Relaxed structures: amorphous SiO2/HfO2 with an oxide layer of 75% Ra and 25% Sc

Each slab has the added oxide between SiO2 below and HfO2 above. Learned potentials melted, quenched and relaxed it. DFT then relaxed only its middle, for up to 12 steps.

A slab (Hf24O105Ra6Sc2Si24), relaxed in r2SCAN:
161
Lattice="10.5 0 0 0 10.5 0 0 0 30" pbc="T T F"
O 4.413 2.258 5.367
O 3.94 5.146 5.417
O 2.058 3.404 5.556
O 4.41 7.723 5.671
O 2.868 0.084 5.828
O 1.858 6.798 5.826
O 5.436 10.142 5.758
Si 3.628 3.621 5.901
O 9.622 7.086 5.875
O 7.02 7.79 6.033
Si 4.308 0.776 6.115
O 0.536 1.276 6.064
Si 3.434 6.524 6.153
O 0.703 9.109 6.245
Si 5.616 8.594 6.322
O 10.113 3.799 6.396
Si 0.883 2.815 6.485
O 7.891 5.193 6.506
Si 0.564 7.515 6.503
Si 8.194 6.815 6.626
Si 1.424 10.497 6.564
O 8.135 2.381 7.218
Si 8.693 3.921 7.17
O 3.928 3.719 7.49
O 4.317 1.161 7.707
O 3.536 6.479 7.763
O 5.439 8.671 7.939
O 1.507 2.741 8.001
O 0.491 7.145 8.099
O 1.609 0.13 8.186
O 6.822 0.281 8.235
O 8.406 7.182 8.207
Si 4.563 2.6 8.444
Si 7.302 1.797 8.501
O 6.127 2.892 8.542
O 8.848 4.271 8.73
Si 1.221 1.483 8.988
Si 9.74 7.282 9.145
Si 6.03 9.64 9.089
Si 3.385 6.88 9.322
O 2.72 8.387 9.424
O 10.437 8.736 9.807
O 4.753 10.287 9.845
O 3.759 2.247 9.862
O 7.924 2.16 9.935
O 2.276 5.968 10.049
O 4.848 6.597 9.983
O 0.115 1.872 10.058
Si 8.137 3.798 10.154
O 7.01 9.079 10.213
O 2.074 0.295 10.338
O 10.039 6.154 10.262
Si 1.5 9.062 10.295
O 6.845 4.72 10.438
Si 3.689 0.717 10.556
Si 0.974 5.609 10.916
O 1.119 4.006 10.982
Si 5.862 5.89 11.094
O 9.137 3.722 11.419
Si 0.051 2.858 11.468
O 6.901 7.004 11.652
O 1.689 8.672 11.81
Si 6.955 8.655 11.85
O 3.903 0.763 12.117
O 5.007 5.307 12.3
O 1.01 6.186 12.412
O 5.456 9.121 12.361
O 8.144 9.088 12.758
O 0.412 2.261 12.859
Si 1.553 7.634 13.103
Ra 3.404 3.343 13.232
Si 4.851 10.374 13.228
O 2.983 7.364 13.713
O 5.858 0.994 13.766
Sc 4.8 6.545 14.019
O 0.425 8.119 14.09
Ra 8.87 6.515 14.162
O 3.942 9.986 14.473
Ra 8.322 1.039 14.804
O 6.447 7.129 14.751
O 4.263 5.088 15.172
O 3.583 2.522 15.704
Sc 4.848 0.869 15.81
O 6.444 2.933 15.9
Ra 1.774 9.128 16.205
Ra 0.89 3.155 16.313
O 10.032 5.5 16.535
Hf 4.9 3.781 16.563
O 6.576 0.253 16.678
O 10.194 0.722 16.798
O 3.66 0.108 17.142
Ra 6.594 8.059 17.151
O 4.994 2.318 18.337
O 4.726 4.915 18.262
O 1.681 4.777 18.365
Hf 10.367 6.085 18.356
O 1.504 7.362 18.444
O 8.861 7.427 18.376
O 4.391 7.658 18.415
Hf 6.768 1.042 18.544
O 8.498 2.236 18.498
O 1.508 2.087 18.597
O 1.448 10.108 18.634
Hf 10.149 0.75 18.814
Hf 3.191 6.068 18.938
O 8.183 10.13 18.94
Hf 3.223 0.714 18.971
O 5.345 10.306 19.288
O 10.027 4.551 19.679
Hf 5.048 3.574 20.037
O 6.798 4.557 20.015
Hf 8.399 3.423 20.137
Hf 1.488 3.46 20.051
Hf 8.638 8.473 20.083
Hf 4.826 8.602 20.14
Hf 1.412 8.676 20.113
O 10.212 9.794 20.324
O 3.265 4.629 20.38
O 6.711 7.802 20.445
O 3.139 9.796 20.411
O 6.693 2.03 20.505
O 3.26 2.129 20.52
O 10.251 2.106 20.541
O 3.151 7.27 20.608
O 10.301 7.251 20.563
O 1.471 3.241 22.214
O 4.973 3.239 22.212
O 8.473 3.239 22.212
O 1.472 8.492 22.222
O 4.971 8.49 22.216
O 8.477 8.489 22.219
O 1.474 0.714 22.411
O 4.975 0.713 22.409
O 8.478 0.712 22.412
O 1.474 5.966 22.414
O 4.973 5.965 22.413
O 8.476 5.964 22.412
Hf 3.224 1.828 22.697
Hf 6.727 1.827 22.696
Hf 10.226 1.828 22.698
Hf 3.224 7.08 22.705
Hf 6.725 7.078 22.703
Hf 10.224 7.08 22.706
Hf 1.473 4.492 23.8
Hf 4.973 4.49 23.798
Hf 8.474 4.49 23.798
Hf 1.474 9.745 23.804
Hf 4.975 9.743 23.8
Hf 8.476 9.742 23.802
O 3.224 0.391 24.224
O 6.726 0.39 24.223
O 10.227 0.389 24.227
O 3.226 3.197 24.168
O 6.724 3.198 24.166
O 10.221 3.196 24.171
O 3.223 5.638 24.228
O 6.724 5.638 24.226
O 10.224 5.637 24.228
O 3.23 8.449 24.176
O 6.722 8.45 24.171
O 10.222 8.447 24.18

A slab (Hf24O105Ra6Sc2Si24), relaxed in r2SCAN:
161
Lattice="10.5 0 0 0 10.5 0 0 0 30" pbc="T T F"
O 0.461 9.756 5.269
O 0.655 1.933 5.375
O 9.621 7.134 5.464
O 3.019 0.403 5.702
O 9.746 4.379 5.768
Si 1.363 0.512 5.878
Si 9.87 8.713 5.963
O 8.379 9.39 5.953
Si 10.28 2.947 6.359
Si 9.252 5.818 6.412
O 5.738 10.232 6.382
O 7.651 5.815 6.818
O 3.642 8.702 6.82
Si 4.124 10.233 6.759
O 8.962 2.128 6.897
O 4.944 6.432 6.896
Si 7.14 9.61 7.01
O 2.16 6.698 7.359
O 0.056 8.493 7.416
O 1.25 0.537 7.495
Si 3.674 7.267 7.531
Si 6.43 6.566 7.61
O 0.745 3.134 7.675
O 6.796 8.162 7.673
O 10.139 5.967 7.768
Si 0.728 7.141 8.011
O 7.773 0.113 8.123
O 4.055 0.388 8.253
Si 8.644 1.46 8.349
Si 0.999 1.764 8.532
O 6.143 5.999 9.132
O 3.961 7.389 9.126
O 10.074 1.324 9.209
O 7.835 2.458 9.349
Si 3.664 1.052 9.642
O 2.146 1.61 9.6
O 1.01 7.274 9.614
Si 4.778 6.288 9.991
O 4.642 2.249 10.116
O 3.79 4.984 10.066
O 6.164 9.767 10.834
O 3.65 10.45 10.802
O 9.01 9.072 10.916
Si 7.983 2.503 10.993
O 1.76 3.337 11.221
Si 1.395 7.22 11.191
Si 2.857 4.464 11.321
Si 7.689 9.858 11.4
O 7.917 0.96 11.503
O 5.018 6.904 11.46
Si 5.123 2.672 11.626
O 9.35 3.043 11.601
O 6.632 3.256 11.571
O 2.666 8.131 11.617
O 1.937 5.754 11.743
Sc 0.518 1.981 11.813
Si 4.924 10.271 11.774
O 0.152 7.629 12.127
O 4.099 3.785 12.265
O 5.179 1.247 12.467
Si 3.996 7.71 12.493
Si 9.501 8.772 12.622
O 4.654 9.169 12.901
O 7.804 9.233 12.902
O 10.262 10.251 12.923
O 1.312 1.583 13.53
O 3.735 6.846 13.772
Si 0.682 0.252 14.245
O 9.521 8.119 14.205
O 7.486 6.362 14.355
Ra 5.417 5.107 14.807
Ra 1.352 6.731 14.755
O 1.609 9.566 14.77
Ra 7.413 0.581 14.867
Si 8.434 7.303 15.154
O 10.284 0.772 15.531
O 5.685 2.461 15.758
O 7.717 8.485 16.093
O 9.424 6.587 16.263
Ra 3.372 0.073 16.544
O 8.442 2.369 16.618
O 4.946 7.261 16.749
O 1.933 2.45 16.823
O 2.965 5.46 16.796
Hf 10.375 2.262 17.107
O 2.368 7.938 17.188
O 5.857 10.332 17.212
Hf 6.667 2.905 17.337
O 7.103 4.891 17.433
Ra 10.439 9.009 17.401
Si 3.526 6.883 17.479
Hf 6.366 8.468 17.574
Hf 2.981 3.762 17.852
O 10.323 4.093 17.875
Sc 8.972 5.594 17.96
O 4.925 3.927 18.1
O 10.441 1.134 18.721
O 4.392 8.98 18.944
O 6.809 1.775 19.049
O 3.998 6.421 19.022
O 10.226 6.839 19.047
O 7.115 7.023 19.005
O 3.942 1.444 19.077
O 7.267 9.503 19.158
Hf 5.934 5.296 19.362
Hf 5.544 0.122 19.511
O 2.541 3.835 19.746
O 7.797 4.358 19.89
O 1.194 9.38 19.971
Hf 0.13 0.46 20.587
Ra 0.08 4.203 20.63
Hf 4.019 7.852 20.633
Hf 3.699 2.516 20.731
O 5.357 3.861 20.702
Hf 0.234 7.781 20.723
Hf 7.158 2.71 20.787
Hf 7.456 8.221 20.756
O 9.282 9.349 20.852
O 5.566 6.643 21.123
O 5.588 9.214 21.089
O 1.881 1.472 21.248
O 8.986 1.693 21.216
O 2.071 6.953 21.223
O 5.492 1.387 21.262
O 8.947 6.791 21.335
O 0.247 2.765 22.91
O 3.744 2.766 22.907
O 7.245 2.767 22.907
O 0.249 8.018 22.903
O 3.747 8.016 22.905
O 7.249 8.018 22.904
O 0.246 0.238 23.103
O 3.746 0.239 23.1
O 7.248 0.241 23.101
O 0.243 5.489 23.104
O 3.747 5.49 23.102
O 7.244 5.489 23.102
Hf 1.996 1.353 23.391
Hf 5.497 1.354 23.389
Hf 8.998 1.355 23.392
Hf 1.995 6.603 23.387
Hf 5.496 6.605 23.388
Hf 8.994 6.603 23.39
Hf 0.245 4.017 24.493
Hf 3.745 4.017 24.492
Hf 7.243 4.017 24.492
Hf 0.246 9.265 24.491
Hf 3.746 9.267 24.489
Hf 7.247 9.268 24.489
O 1.996 2.721 24.864
O 5.495 2.721 24.862
O 8.997 2.722 24.864
O 1.995 5.163 24.915
O 5.495 5.163 24.916
O 8.992 5.163 24.918
O 1.995 7.971 24.858
O 5.498 7.973 24.86
O 8.996 7.972 24.86
O 1.997 10.412 24.917
O 5.495 10.413 24.914
O 8.995 10.414 24.919

A slab (Hf24O105Ra6Sc2Si24), relaxed in r2SCAN:
161
Lattice="10.5 0 0 0 10.5 0 0 0 30" pbc="T T F"
O 3.448 8.718 5.35
O 0.634 7.739 5.504
O 6.03 9.548 5.479
O 8.596 8.468 5.838
O 4.009 0.845 5.946
O 7.993 0.663 6.111
Si 2.166 7.961 6.075
Si 4.506 9.771 6.061
O 9.42 3.087 6.229
O 9.349 5.873 6.321
O 2.666 6.396 6.302
Si 7.485 9.611 6.252
O 3.148 3.468 6.413
Si 9.773 7.464 6.394
O 10.472 0.589 6.495
Si 9.185 1.55 6.789
Si 3.411 1.947 7.008
Si 9.834 4.478 7.035
Si 2.521 4.906 7.01
O 0.948 4.583 7.184
O 1.863 9.152 7.19
Si 1.078 0.036 7.551
O 2.069 1.305 7.667
O 4.611 9.432 7.658
O 7.209 9.273 7.815
O 10.144 7.732 7.971
O 4.399 2.02 8.306
O 8.902 1.745 8.389
O 3.348 5.159 8.367
O 6.662 3.535 8.488
O 9.188 4.302 8.523
Si 5.838 8.989 8.613
O 0.243 10.16 8.891
Si 8.189 3.115 8.996
O 5.655 7.423 9.002
O 2.081 7.61 9.072
Si 0.569 8.435 9.123
Si 5.476 2.709 9.263
Si 2.753 6.185 9.563
O 6.488 1.557 9.799
O 5.82 9.665 10.074
O 4.075 6.217 10.486
Si 5.674 6.739 10.512
O 4.684 3.278 10.569
O 8.27 3.321 10.613
O 6.823 5.544 10.591
O 1.539 5.634 10.552
O 0.067 7.902 10.584
Si 6.147 0.476 10.939
O 9.428 5.644 11.302
Si 0.311 6.451 11.303
Si 8.033 4.796 11.393
O 4.742 0.912 11.686
O 1.199 10.457 11.79
O 2.504 2.361 11.855
Si 4.15 2.439 11.92
O 5.735 7.479 11.898
O 7.296 0.44 12.037
Si 1.258 1.486 12.435
O 10.39 2.298 12.475
Sc 8.349 2.116 12.634
O 7.833 4.202 12.864
O 0.867 6.625 12.858
Ra 3.678 5.708 13.064
O 4.618 3.146 13.254
O 2.83 8.819 13.327
Si 1.597 9.775 13.258
Ra 5.344 9.278 13.697
O 1.618 0.815 13.953
O 0.29 9.003 13.957
Si 0.295 7.39 14.239
O 8.305 1.963 14.511
O 9.395 6.761 14.571
Ra 9.932 4.136 14.806
O 4.779 6.947 14.916
O 1.349 7.088 15.579
Ra 9.342 0.049 15.941
Ra 6.027 3.031 15.872
O 6.737 9.806 16.065
Ra 7.224 6.888 16.383
Sc 3.718 6.813 16.483
O 8.208 4.491 16.796
O 9.768 8.103 16.933
O 4.539 5.094 16.951
Si 0.4 6.933 17.021
O 4.792 0.904 17.051
O 0.195 5.352 17.121
O 4.567 8.618 17.075
Si 5.535 9.967 17.116
Hf 9.277 4.496 18.475
O 0.977 7.354 18.489
O 8.267 2.631 18.648
O 3.133 3.161 18.703
O 3.338 6.662 18.686
O 5.955 9.829 18.702
O 0.275 2.991 18.782
O 5.654 3.109 18.77
O 8.756 6.58 18.845
O 8.525 10.147 18.757
O 5.894 6.658 18.885
O 0.502 10.237 18.852
Hf 4.456 4.851 19.01
O 3.393 10.104 19.004
Hf 4.265 1.502 19.078
Hf 9.693 8.462 19.137
Hf 4.424 8.319 19.281
Hf 9.647 1.311 19.38
Hf 6.996 2.995 20.302
Hf 1.724 3.24 20.261
O 8.184 4.644 20.259
Hf 7.233 6.482 20.346
Hf 1.818 6.593 20.309
Hf 1.877 10.133 20.361
Hf 7.107 10.054 20.383
O 2.857 1.473 20.549
O 2.986 4.913 20.483
O 0.468 4.982 20.644
O 8.206 8.345 20.561
O 5.623 1.273 20.663
O 2.935 8.298 20.666
O 8.192 1.285 20.787
O 5.716 4.826 20.759
O 0.404 8.346 20.777
O 5.688 8.437 20.844
O 0.438 1.397 20.876
O 1.574 6.609 22.448
O 1.572 3.121 22.453
O 6.822 3.111 22.454
O 6.823 6.613 22.451
O 1.574 10.113 22.452
O 6.824 10.107 22.453
O 4.297 3.111 22.646
O 9.545 3.116 22.644
O 4.298 6.611 22.644
O 9.548 6.613 22.64
O 4.298 10.11 22.644
O 9.55 10.116 22.646
Hf 0.162 1.366 22.936
Hf 5.413 1.36 22.937
Hf 0.165 4.864 22.934
Hf 5.413 4.862 22.936
Hf 0.165 8.362 22.931
Hf 5.416 8.36 22.937
Hf 2.828 3.112 24.035
Hf 8.079 3.113 24.037
Hf 2.829 6.61 24.032
Hf 8.082 6.611 24.034
Hf 2.83 10.109 24.034
Hf 8.08 10.111 24.035
O 1.536 1.368 24.406
O 6.785 1.361 24.407
O 1.537 4.868 24.409
O 6.788 4.865 24.407
O 1.538 8.361 24.403
O 6.788 8.362 24.41
O 3.976 1.359 24.459
O 9.226 1.364 24.462
O 3.978 4.861 24.46
O 9.229 4.863 24.459
O 3.978 8.36 24.46
O 9.23 8.361 24.456

A slab (Hf24O105Ra6Sc2Si24), relaxed in r2SCAN:
161
Lattice="10.5 0 0 0 10.5 0 0 0 30" pbc="T T F"
O 6.463 9.793 5.426
O 0.962 0.732 5.479
O 8.982 10.395 5.486
O 3.79 0.089 5.707
O 9.45 2.54 5.727
O 8.366 7.775 5.663
O 7.145 3.904 5.806
O 9.337 5.275 6.036
Si 7.912 9.303 6.005
Si 9.97 1.032 6.087
O 4.889 5.607 6.11
O 4.597 8.189 6.154
Si 2.286 0.317 6.343
O 4.737 3.018 6.35
Si 5.062 9.721 6.264
Si 8.681 3.822 6.374
Si 5.747 4.28 6.541
Si 9.066 6.73 6.718
Si 4.341 6.861 7.015
O 0.046 7.358 7.048
O 1.889 9.407 7.055
O 2.49 1.681 7.217
O 2.732 6.909 7.36
Si 3.699 2.698 7.539
Si 1.471 7.931 7.612
O 7.829 9.237 7.638
O 9.979 0.842 7.703
O 5.452 10.163 7.803
O 8.748 3.639 7.994
O 8.011 6.479 7.978
O 3.157 4.156 8.08
O 6.177 4.528 8.092
O 5.326 6.929 8.324
O 0.675 4.201 8.718
Si 6.609 5.971 8.699
Si 6.807 9.943 8.693
O 4.516 2.015 8.758
O 7.726 0.673 9.224
Si 9.369 0.791 9.208
O 1.183 8.122 9.216
Si 9.735 3.713 9.267
Si 2.159 4.1 9.332
O 9.712 2.217 9.925
O 2.319 2.593 9.981
O 9.951 10.011 9.993
O 3.518 10.486 9.961
Si 3.65 1.615 10.06
O 2.571 5.439 10.088
O 5.982 9.375 10.071
O 7.102 6.133 10.247
O 9.283 4.8 10.357
O 3.869 7.729 10.442
Si 0.275 8.67 10.455
Si 4.412 9.268 10.651
O 9.615 7.493 10.766
Si 8.639 6.174 10.965
Si 3.299 6.397 11.16
O 4.382 2.111 11.422
O 1.28 9.188 11.641
O 4.346 5.465 12.072
O 3.995 9.496 12.22
O 2.203 6.437 12.383
O 8.278 5.819 12.487
O 2.385 1.021 12.662
Ra 6.624 3.632 12.729
O 2.495 3.677 12.669
Si 2.412 9.841 12.712
Si 3.395 2.313 12.786
Si 2.995 5.169 13.149
O 4.465 2.499 13.948
Si 8.855 5.681 14.113
O 2.142 9.437 14.203
O 9.639 4.275 14.301
O 9.5 7.084 14.433
O 3.193 5.385 14.67
Ra 10.158 0.283 15.044
O 7.474 5.266 14.995
O 7.548 0.059 15.59
Ra 4.41 0.185 15.722
Ra 1.386 7.227 15.898
Ra 5.024 4.473 16.253
Sc 9.143 4.073 16.388
Ra 7.722 7.909 16.437
O 9.416 2.142 16.766
O 10.165 5.557 16.938
O 10.22 9.097 16.864
O 5.771 2.149 16.963
O 5.13 8.759 16.965
Sc 7.565 1.108 17.16
O 0.978 0.447 18.635
O 3.803 0.393 18.649
O 8.899 3.916 18.627
O 1.039 7.352 18.649
O 6.326 0.279 18.664
O 8.889 0.379 18.709
O 0.952 3.801 18.705
O 3.788 3.906 18.714
O 6.247 4.032 18.788
O 6.318 7.147 18.755
O 3.783 7.199 18.844
O 9.007 7.389 18.787
Hf 5.05 8.986 18.922
Hf 10.34 9.124 18.88
Hf 5.108 2.097 19.022
Hf 10.316 2.107 19.023
Hf 10.335 5.629 19
Hf 5.105 5.616 19.419
Hf 2.427 0.36 20.204
Hf 2.378 3.82 20.247
Hf 7.645 0.26 20.316
Hf 7.69 3.878 20.282
Hf 7.701 7.347 20.315
Hf 2.372 7.38 20.277
O 6.573 2.09 20.409
O 6.523 9.039 20.439
O 1.288 9.141 20.394
O 1.283 2.083 20.509
O 1.302 5.595 20.455
O 3.82 2.11 20.68
O 9.091 2.156 20.68
O 9.074 5.57 20.687
O 3.783 9.111 20.668
O 9.063 9.143 20.698
O 3.751 5.541 20.84
O 6.546 5.605 20.785
O 2.66 0.352 22.409
O 7.913 0.358 22.395
O 2.661 3.841 22.416
O 7.914 3.854 22.395
O 2.663 7.34 22.409
O 7.916 7.352 22.392
O 5.184 0.354 22.593
O 10.438 0.354 22.605
O 5.186 3.852 22.598
O 10.439 3.852 22.608
O 5.187 7.35 22.589
O 10.442 7.354 22.6
Hf 4.066 2.102 22.895
Hf 9.323 2.104 22.887
Hf 4.069 5.6 22.894
Hf 9.324 5.604 22.883
Hf 4.071 9.1 22.886
Hf 9.326 9.104 22.884
Hf 1.406 0.35 23.996
Hf 6.654 0.354 23.978
Hf 1.404 3.849 24
Hf 6.658 3.854 23.98
Hf 1.406 7.349 23.994
Hf 6.657 7.353 23.975
O 7.946 5.608 24.347
O 7.945 9.104 24.345
O 0.254 2.101 24.424
O 2.697 2.094 24.373
O 5.506 2.104 24.414
O 7.945 2.107 24.352
O 0.254 5.604 24.42
O 2.696 5.598 24.368
O 5.506 5.607 24.414
O 0.255 9.101 24.421
O 2.698 9.095 24.357
O 5.506 9.104 24.408

A slab (Hf24O105Ra6Sc2Si24), relaxed in r2SCAN:
161
Lattice="10.5 0 0 0 10.5 0 0 0 30" pbc="T T F"
O 3.967 4.629 5.282
O 3.258 1.998 5.518
O 1.226 3.705 5.574
O 4.621 7.228 5.615
Si 2.859 3.557 5.877
O 6.643 5.344 5.945
Si 5.016 5.669 6.029
O 9.648 1.973 6.346
O 9.304 4.615 6.325
O 6.356 9.007 6.28
O 3.869 9.921 6.334
O 8.404 7.239 6.383
Si 4.815 8.59 6.549
O 8.76 9.915 6.507
Si 10.417 3.417 6.556
Si 8.084 5.656 6.71
Si 3.644 0.997 6.764
Si 7.81 8.662 6.912
Si 8.967 0.831 7.295
O 5.014 1.647 7.353
O 2.965 3.715 7.489
O 4.716 5.544 7.607
O 2.458 1.23 7.907
O 7.546 1.38 7.853
O 0.539 3.223 8.075
O 4.599 8.04 8.079
O 8.011 5.58 8.339
O 2.336 6.853 8.263
Si 2.073 2.758 8.441
Si 6.07 1.26 8.5
Si 3.93 6.607 8.505
O 7.625 8.585 8.545
O 9.85 0.458 8.589
O 5.637 10.237 8.868
O 10.43 6.488 9.063
O 0.984 8.976 9.154
Si 1.23 7.389 9.336
Si 8.957 6.099 9.613
Si 6.413 8.936 9.557
O 6.087 2.242 9.78
Si 0.127 10.188 9.778
O 2.249 2.915 10.041
O 4.013 6.012 10.013
O 6.006 7.42 10.058
O 9.036 4.739 10.402
O 1.238 0.57 10.55
O 8.561 7.243 10.748
O 5.984 4.596 10.887
Si 5.407 6.14 10.851
O 1.694 7.151 10.87
O 7.089 9.512 10.903
O 10.256 2.579 11.022
O 9.654 9.644 10.955
Si 1.282 2.087 11.118
Si 6.381 3.018 11.168
Si 8.421 8.724 11.443
Si 9.312 3.753 11.621
O 7.854 2.978 11.819
O 5.412 2.273 12.278
O 5.181 6.486 12.378
Si 1.808 7.636 12.403
O 1.865 2.199 12.581
O 3.057 8.641 12.693
Ra 3.475 4.212 12.838
O 9.867 4.44 12.932
O 0.425 8.144 13.074
O 8.153 8.71 13.056
O 2.112 6.388 13.443
O 6.985 0.577 13.608
Si 5.752 1.653 13.821
Sc 4.424 7.588 13.803
Ra 1.67 0.102 14.14
Si 7.306 9.579 14.161
O 4.478 0.895 14.526
O 6.214 2.944 14.647
O 5.898 8.848 14.587
Hf 0.583 6.945 14.82
O 4.295 5.754 14.946
Ra 8.911 3.405 15.059
O 8.179 9.72 15.52
O 3.632 8.087 15.695
O 0.72 8.649 15.711
O 9.87 5.826 15.969
O 1.948 6.195 16.23
Si 3.582 6.507 16.192
Hf 4.682 9.892 16.285
O 10.149 1.104 16.675
O 6.082 0.646 16.884
Ra 4.886 3.258 16.881
O 2.866 10.437 16.908
Hf 8.136 0.55 17.07
O 7.758 2.56 17.323
O 4.452 6.193 17.499
Ra 7.848 7.388 17.497
Hf 1.351 9.028 17.597
Hf 0.491 5.579 17.836
O 10.178 3.601 17.918
O 5.34 8.848 17.89
O 0.053 7.547 18.098
O 2.192 4.63 18.25
Hf 0.469 1.773 18.428
O 8.469 9.771 18.493
O 2.673 8.018 18.652
Hf 8.312 3.388 19.026
O 0.651 10.305 18.967
O 6.24 3.705 19.076
O 9.05 5.406 19.094
Hf 4.679 7.47 19.154
O 2.211 2.275 19.303
O 9.255 1.624 19.585
O 6.335 6.491 19.641
Hf 2.371 4.189 20.148
O 0.976 5.965 20.12
Ra 4.147 0.707 20.308
O 3.793 5.82 20.257
Hf 9.412 9.86 20.317
Hf 5.74 4.854 20.587
Sc 2.146 7.572 20.557
O 4.016 8.521 20.862
O 4.177 3.423 20.96
O 0.435 3.78 20.983
O 7.822 4.162 21.002
Hf 9.709 5.456 20.962
O 0.476 8.648 20.986
O 7.947 8.815 20.959
O 2.398 1.876 22.597
O 5.895 1.877 22.595
O 9.394 1.875 22.592
O 2.398 7.126 22.595
O 5.891 7.126 22.597
O 9.396 7.125 22.592
O 2.399 4.403 22.788
O 5.893 4.403 22.789
O 9.398 4.401 22.787
O 2.399 9.652 22.788
O 5.894 9.654 22.787
O 9.396 9.652 22.787
Hf 0.648 3.287 23.075
Hf 4.146 3.285 23.079
Hf 7.645 3.287 23.077
Hf 0.646 8.538 23.074
Hf 4.147 8.536 23.078
Hf 7.645 8.538 23.076
Hf 2.399 0.622 24.179
Hf 5.897 0.623 24.179
Hf 9.397 0.625 24.177
Hf 2.398 5.872 24.179
Hf 5.895 5.871 24.181
Hf 9.398 5.872 24.176
O 0.643 1.918 24.549
O 0.644 7.166 24.545
O 7.648 7.164 24.546
O 4.15 1.916 24.555
O 7.648 1.917 24.552
O 0.649 4.724 24.602
O 4.145 4.722 24.61
O 7.646 4.723 24.603
O 4.146 7.165 24.553
O 0.649 9.977 24.6
O 4.147 9.973 24.606
O 7.645 9.975 24.602

A slab (Hf24O105Ra6Sc2Si24), relaxed in r2SCAN:
161
Lattice="10.5 0 0 0 10.5 0 0 0 30" pbc="T T F"
O 2.502 4.258 5.219
O 5.231 5.897 5.441
O 10.445 3.09 5.637
Si 3.899 4.96 5.868
O 7.493 2.953 6.063
O 7.966 6.501 6.098
Si 1.437 3.488 6.232
O 4.702 3.563 6.196
Si 9.06 3.06 6.578
Si 6.396 6.218 6.585
O 0.376 6.528 6.611
O 3.147 6.063 6.841
O 2.119 2.193 6.896
Si 6.14 3.351 6.945
Si 9.309 6.097 6.981
O 9.16 4.525 7.222
O 5.918 7.503 7.441
O 6.425 4.864 7.522
Si 1.668 5.991 7.531
O 9.197 1.808 7.611
O 1.319 4.409 7.592
O 5.834 2.175 8.015
O 5.696 10.062 8.179
O 3.481 0.656 8.261
Si 2.323 1.757 8.448
O 9.209 6.753 8.429
Si 6.169 8.598 8.6
Si 5.029 0.92 8.679
O 7.749 8.847 8.792
O 0.892 1.212 8.97
O 1.892 6.64 9.011
O 10.454 9.038 9.015
Si 9.854 1.72 9.094
Si 9.094 8.114 9.213
O 2.909 2.795 9.558
O 9.704 3.092 9.915
O 5.51 8.235 9.985
O 9.228 0.557 10.094
O 4.949 1.326 10.286
Si 2.617 6.505 10.474
Si 10.104 9.712 10.475
O 3.903 5.501 10.579
Si 3.564 2.022 10.869
O 9.107 8.418 10.854
O 3.187 7.938 11.042
O 2.524 0.849 11.254
Si 4.775 8.267 11.426
Si 9.643 3.102 11.555
O 1.511 6.076 11.556
O 6.107 4.399 11.672
O 0.512 9.929 11.757
Si 4.915 5.445 11.891
O 8.147 2.744 12.026
O 0.21 2.007 12.116
O 3.548 2.991 12.133
O 9.959 4.579 12.063
O 5.44 6.958 12.153
Si 1.293 0.792 12.324
O 4.932 9.507 12.375
Ra 7.447 0.132 12.661
Si 6.854 3.46 12.839
Si 0.672 5.371 12.775
O 5.946 2.219 13.241
O 4.059 5.178 13.265
Si 3.201 3.805 13.519
O 1.623 4.243 13.494
O 1.757 0.509 13.788
O 0.191 6.479 13.785
Ra 2.187 8.191 13.881
O 7.308 4.381 14.057
Ra 4.426 0.479 14.72
O 3.504 3.082 14.891
O 7.762 0.903 15.031
Ra 8.271 6.589 15.057
O 6.922 8.737 15.891
O 3.931 8.496 16.068
Ra 5.959 3.471 16.218
Ra 1.211 2.705 16.405
O 1.149 8.016 16.351
O 2.484 0.411 16.581
Hf 7.642 10.438 16.659
O 2.155 5.589 17.038
O 9.926 5.913 16.991
O 6.052 6.028 17.086
Si 0.879 6.595 17.105
O 5.845 0.786 17.181
Sc 5.532 7.957 17.161
O 9.545 0.086 17.294
Hf 2.556 9.232 17.346
O 7.054 9.197 18.633
O 0.978 7.03 18.72
O 4.28 9.227 18.672
O 7.6 4.113 18.802
O 4.186 4.131 18.854
O 0.771 4.367 18.945
O 4.286 6.743 18.899
O 7.766 1.221 19.023
O 7.757 6.695 19.005
O 1.292 9.764 19.038
O 1.014 1.594 19.097
Hf 2.611 5.553 19.135
Hf 5.753 0.33 19.155
Hf 9.695 0.503 19.2
O 3.728 1.162 19.244
Hf 6.062 5.578 19.168
Sc 9.451 5.612 19.162
Si 2.275 0.652 19.889
Hf 7.678 2.921 20.4
Hf 7.704 8.2 20.351
O 5.869 1.888 20.496
Hf 4.138 2.941 20.503
Hf 0.672 3.161 20.516
O 9.61 7.18 20.535
Hf 0.795 8.241 20.461
Hf 4.29 8.173 20.476
O 9.513 1.973 20.625
O 2.499 7.144 20.671
O 5.995 7.082 20.692
O 9.475 9.651 20.684
O 2.513 4.427 20.889
O 5.939 4.363 20.891
O 9.424 4.442 20.885
O 5.894 9.639 20.899
O 2.588 9.835 20.946
O 2.333 1.883 21.049
O 0.714 3.297 22.566
O 4.211 3.297 22.566
O 7.713 3.3 22.565
O 0.715 8.548 22.568
O 4.212 8.548 22.569
O 7.716 8.549 22.568
O 0.717 0.573 22.762
O 4.217 0.573 22.762
O 7.718 0.574 22.759
O 0.719 5.825 22.762
O 4.218 5.824 22.762
O 7.719 5.826 22.76
Hf 5.968 4.71 23.049
Hf 9.468 4.711 23.05
Hf 2.467 4.709 23.052
Hf 2.467 9.96 23.053
Hf 5.967 9.961 23.051
Hf 9.467 9.961 23.052
Hf 0.718 2.046 24.15
Hf 7.718 2.047 24.148
Hf 4.218 2.046 24.15
Hf 0.72 7.296 24.152
Hf 4.22 7.294 24.152
Hf 7.719 7.295 24.151
O 2.464 3.339 24.525
O 5.965 3.34 24.521
O 9.465 3.34 24.521
O 2.465 8.589 24.527
O 5.965 8.59 24.523
O 9.467 8.59 24.525
O 2.468 0.898 24.576
O 5.969 0.899 24.575
O 9.467 0.899 24.575
O 2.47 6.147 24.577
O 5.97 6.149 24.576
O 9.469 6.149 24.575
